Relaxed structures from a DFT study of these cases:
- solid Al(C9H19N2)2Cl (C9H19N2 has SMILES CCC(=NC(C)C)[N-]C(C)C); molecular crystal, 2 formula units per primitive cell
- gaseous Al(C9H19N2)2Cl (C9H19N2 has SMILES CCC(=NC(C)C)[N-]C(C)C); 2 formula units per primitive cell

They can include metastable forms, forms that only their symmetry keeps from distorting, and reference structures, such as a clean host or a free molecule. Many lattices were held, and may come from another functional.

The crystal (Al(C9H19N2)2Cl), relaxed in rev-vdW-DF2 with the lattice free:
{"group": "C2/c", "cell": {"a": 18.642, "b": 7.983, "c": 14.96, "beta": 104.35}, "sites": [["Al", "4e", 0, 0.456, 0.75], ["C", "8f", 0.0244, 0.207, 0.5896], ["C", "8f", 0.0551, 0.301, 0.518], ["C", "8f", 0.085, 0.1097, 0.6577], ["C", "8f", 0.0871, 0.3395, 0.8799], ["C", "8f", 0.1398, 0.2565, 0.9603], ["C", "8f", 0.1616, 0.0828, 0.9313], ["C", "8f", 0.1809, 0.4972, 0.8229], ["C", "8f", 0.1902, 0.4591, 0.2268], ["C", "8f", 0.1957, 0.3466, 0.3844], ["Cl", "4e", 0, 0.2661, 0.25], ["H", "8f", 0.0107, 0.3622, 0.4659], ["H", "8f", 0.016, 0.1137, 0.9476], ["H", "8f", 0.0616, 0.0362, 0.706], ["H", "8f", 0.0842, 0.2148, 0.4815], ["H", "8f", 0.0943, 0.3988, 0.5518], ["H", "8f", 0.1122, 0.008, 0.8998], ["H", "8f", 0.113, 0.022, 0.6203], ["H", "8f", 0.1134, 0.2453, 0.0183], ["H", "8f", 0.1266, 0.1962, 0.6981], ["H", "8f", 0.1474, 0.3678, 0.1935], ["H", "8f", 0.156, 0.248, 0.3537], ["H", "8f", 0.1854, 0.4296, 0.6824], ["H", "8f", 0.1891, 0.3727, 0.4542], ["H", "8f", 0.1893, 0.3353, 0.9845], ["H", "8f", 0.1944, 0.013, 0.9909], ["H", "8f", 0.1945, 0.0937, 0.8797], ["H", "8f", 0.2226, 0.3999, 0.8528], ["H", "8f", 0.245, 0.4024, 0.2325], ["H", "8f", 0.2476, 0.2005, 0.6093], ["N", "8f", 0.0131, 0.3216, 0.8606], ["N", "8f", 0.1067, 0.431, 0.8153]]}

A free molecule (1 Al, 18 C, 1 Cl, 38 H and 4 N atoms), relaxed in rev-vdW-DF2:
62
pbc="F F F"
H 4.206 2.947 0.887
H 2.607 2.499 1.535
H 2.756 3.058 -0.144
H -4.409 0.661 2.699
H -2.826 1.396 2.337
H -2.912 -0.286 2.899
H 3.871 -0.559 -2.392
H 3.648 0.097 -4.036
H 2.505 -1.12 -3.383
H 0.596 2.156 -3.259
H 0.491 0.457 -3.806
H 1.667 1.571 -4.557
H 1.649 -2.675 2.078
H 3.275 -2.008 1.811
H 2.572 -2.003 3.454
H -0.312 -0.986 2.688
H 0.07 0.749 2.769
H 0.699 -0.358 4.025
H -3.693 -2.61 -0.758
H -3.415 -4.236 -0.077
H -2.243 -3.525 -1.233
H -0.533 -3.278 2.144
H -0.301 -3.826 0.458
H -1.494 -4.637 1.51
H -3.252 1.613 -2.203
H -1.61 1.97 -2.779
H -2.645 3.294 -2.171
H -0.268 2.764 0.722
H -0.903 3.977 -0.428
H 0.215 2.697 -0.988
H 4.126 1.011 -0.711
H 3.99 0.439 0.955
H -4.131 -0.939 0.783
H -4.056 0.729 0.207
H 2.861 1.759 -2.36
H 2.469 0.267 2.397
H -2.818 -2.51 1.614
H -2.611 2.255 0.109
Cl 0.124 -2.209 -2.195
N 1.552 0.453 -1.35
N 1.417 -0.355 0.691
N -1.497 -1.434 0.376
N -1.431 0.608 -0.44
C 3.249 2.465 0.641
C -3.414 0.467 2.273
C 3.119 -0.243 -3.132
C 1.181 1.293 -3.61
C 2.344 -1.878 2.384
C 0.472 -0.261 2.952
C -2.919 -3.304 -0.394
C -1.047 -3.665 1.252
C -2.364 2.239 -2.025
C -0.622 2.919 -0.31
C 3.473 1.017 0.173
C -3.529 -0.019 0.819
C 2.225 0.876 -2.575
C 1.727 -0.501 2.108
C -2.122 -2.693 0.769
C -1.812 2.005 -0.614
C 2.163 0.356 -0.172
C -2.167 -0.292 0.235
Al 0.037 -0.654 -0.65
